Relaxed surfaces of ZrO (P-62m)

Miller indices refer to the conventional cell with roughly a = 5.2 Å, c = 3.2 Å. A slab's termination, or an adsorbate's site, needn't be the most stable one. Unless it was free, the lattice is the bulk crystal's, which may come from another functional.

A (0001) slab with O2 beyond the crystal's formula (15 O and 13 Zr atoms), relaxed in r2SCAN+rVV10:
28
Lattice="5.2687 0 0 -2.6344 4.5629 0 0 0 27.7533" pbc="T T F"
Zr 0 0 7.738
O 2.014 0 7.753
O -1.007 1.744 7.753
O 1.627 2.819 7.753
Zr 2.634 1.521 9.085
Zr 0 3.042 9.085
O 2.131 0 10.704
O -1.066 1.846 10.704
O 1.569 2.717 10.704
Zr 0 0 10.76
Zr 2.634 1.521 12.283
Zr 0 3.042 12.283
Zr 0 0 13.877
O 2.134 0 13.877
O -1.067 1.848 13.877
O 1.567 2.715 13.877
Zr 2.634 1.521 15.47
Zr 0 3.042 15.47
Zr 0 0 16.993
O 2.131 0 17.049
O -1.066 1.846 17.049
O 1.569 2.717 17.049
Zr 2.634 1.521 18.668
Zr 0 3.042 18.668
Zr 0 0 20.016
O 2.014 0 20.001
O -1.007 1.744 20.001
O 1.627 2.819 20.001

A (0001) slab with O2 beyond the crystal's formula (22 O and 20 Zr atoms), relaxed in r2SCAN+rVV10:
42
Lattice="5.2687 0 0 0 9.1257 0 0 0 24.565" pbc="T T F"
Zr 0.061 0.071 7.721
O 4.291 1.76 7.705
O 1.636 2.829 7.72
Zr 2.633 4.589 7.717
O 4.654 4.617 7.722
O 1.583 6.37 7.736
O 2.083 9.106 7.725
Zr 2.639 1.541 9.068
Zr 5.261 3.05 9.066
Zr 0.003 6.069 9.088
Zr 2.619 7.604 9.089
O 2.148 0.003 10.68
O 4.207 1.832 10.675
O 1.566 2.712 10.672
Zr 2.624 4.568 10.736
O 4.756 4.553 10.684
O 1.557 6.419 10.69
O 4.19 7.259 10.733
Zr 0.006 9.1 10.703
Zr 2.64 1.52 12.282
Zr 5.267 3.022 12.282
Zr 5.251 6.064 12.282
Zr 2.627 7.6 12.282
Zr 2.624 4.568 13.829
O 4.19 7.259 13.832
O 2.148 0.003 13.885
O 4.207 1.832 13.89
O 1.566 2.712 13.892
O 4.756 4.553 13.881
O 1.557 6.419 13.875
Zr 0.006 9.1 13.862
Zr 2.639 1.541 15.497
Zr 5.261 3.05 15.499
Zr 0.003 6.069 15.477
Zr 2.619 7.604 15.476
Zr 0.061 0.071 16.844
O 1.636 2.829 16.845
Zr 2.633 4.589 16.848
O 4.654 4.617 16.843
O 1.583 6.37 16.829
O 2.083 9.106 16.84
O 4.291 1.76 16.86

A (0001) slab (13 O and 13 Zr atoms), relaxed in r2SCAN+rVV10:
26
Lattice="5.2687 0 0 -2.6344 4.5629 0 0 0 27.7533" pbc="T T F"
Zr 5.136 0 7.728
O 4.206 1.805 7.716
O 1.571 2.758 7.716
Zr 2.626 1.535 9.086
Zr -0.008 3.027 9.086
Zr 0.023 0 10.709
O 2.16 0 10.725
O -1.065 1.852 10.696
O 1.569 2.711 10.696
Zr 2.65 1.521 12.286
Zr 0.016 3.041 12.286
Zr 0.013 0 13.877
O 2.147 0 13.877
O -1.051 1.852 13.877
O 1.583 2.711 13.877
Zr 2.65 1.521 15.467
Zr 0.016 3.041 15.467
Zr 0.023 0 17.044
O 2.16 0 17.028
O -1.065 1.852 17.058
O 1.569 2.711 17.058
Zr 2.626 1.535 18.667
Zr -0.008 3.027 18.667
Zr 5.136 0 20.026
O 4.206 1.805 20.038
O 1.571 2.758 20.038

A (0001) slab (20 O and 20 Zr atoms), relaxed in r2SCAN+rVV10:
40
Lattice="5.2687 0 0 0 9.1257 0 0 0 24.565" pbc="T T F"
O 2.009 0.041 7.718
Zr 5.261 0.054 7.716
O 4.186 1.824 7.725
O 4.715 4.536 7.724
Zr 2.69 4.585 7.75
O 1.672 6.289 7.719
O 4.288 7.407 7.725
Zr 2.617 1.486 9.095
Zr 5.224 3.026 9.091
Zr 0.005 6.098 9.058
Zr 2.64 7.601 9.057
O 1.594 6.379 10.647
O 4.217 7.281 10.634
O 4.124 1.906 10.712
Zr 2.65 4.517 10.706
O 4.805 4.544 10.682
O 2.154 9.117 10.686
Zr 0.007 0.052 10.756
Zr 2.634 1.523 12.308
Zr 0.01 3.034 12.31
Zr 5.268 6.086 12.257
Zr 2.644 7.597 12.255
Zr 2.641 4.615 13.809
O 4.229 1.816 13.918
O 1.583 2.718 13.931
O 4.788 4.554 13.879
O 1.49 6.469 13.853
Zr 0.015 9.08 13.859
O 2.171 9.107 13.883
Zr 2.639 1.536 15.507
Zr 0.006 3.038 15.508
Zr 5.251 6.049 15.47
Zr 2.59 7.589 15.474
Zr 0.055 0.022 16.815
O 4.306 1.726 16.846
O 1.654 2.845 16.84
Zr 2.626 4.617 16.849
O 4.643 4.604 16.847
O 1.551 6.387 16.84
O 2.081 9.099 16.841

A (0001) slab with Zr8 beyond the crystal's formula (8 O and 16 Zr atoms), relaxed in r2SCAN+rVV10:
24
Lattice="5.2687 0 0 -2.6344 4.5629 0 0 0 30.9416" pbc="T T F"
Zr -2.586 4.478 7.768
Zr 2.65 1.447 9.11
Zr 0.056 2.991 9.11
Zr -0.057 0.099 10.673
O -1.15 1.991 10.728
Zr 2.619 1.513 12.278
Zr 0.014 3.051 12.278
Zr -0.003 0.005 13.858
O 2.136 0.01 13.904
O -1.074 1.86 13.889
O 1.558 2.717 13.904
Zr 2.633 1.531 15.471
Zr -0.008 3.049 15.471
O 2.136 0.01 17.037
O 1.558 2.717 17.037
Zr -0.003 0.005 17.083
O -1.074 1.86 17.053
Zr 2.619 1.513 18.664
Zr 0.014 3.051 18.664
O -1.15 1.991 20.213
Zr -0.057 0.099 20.269
Zr 2.65 1.447 21.832
Zr 0.056 2.991 21.832
Zr -2.586 4.478 23.173
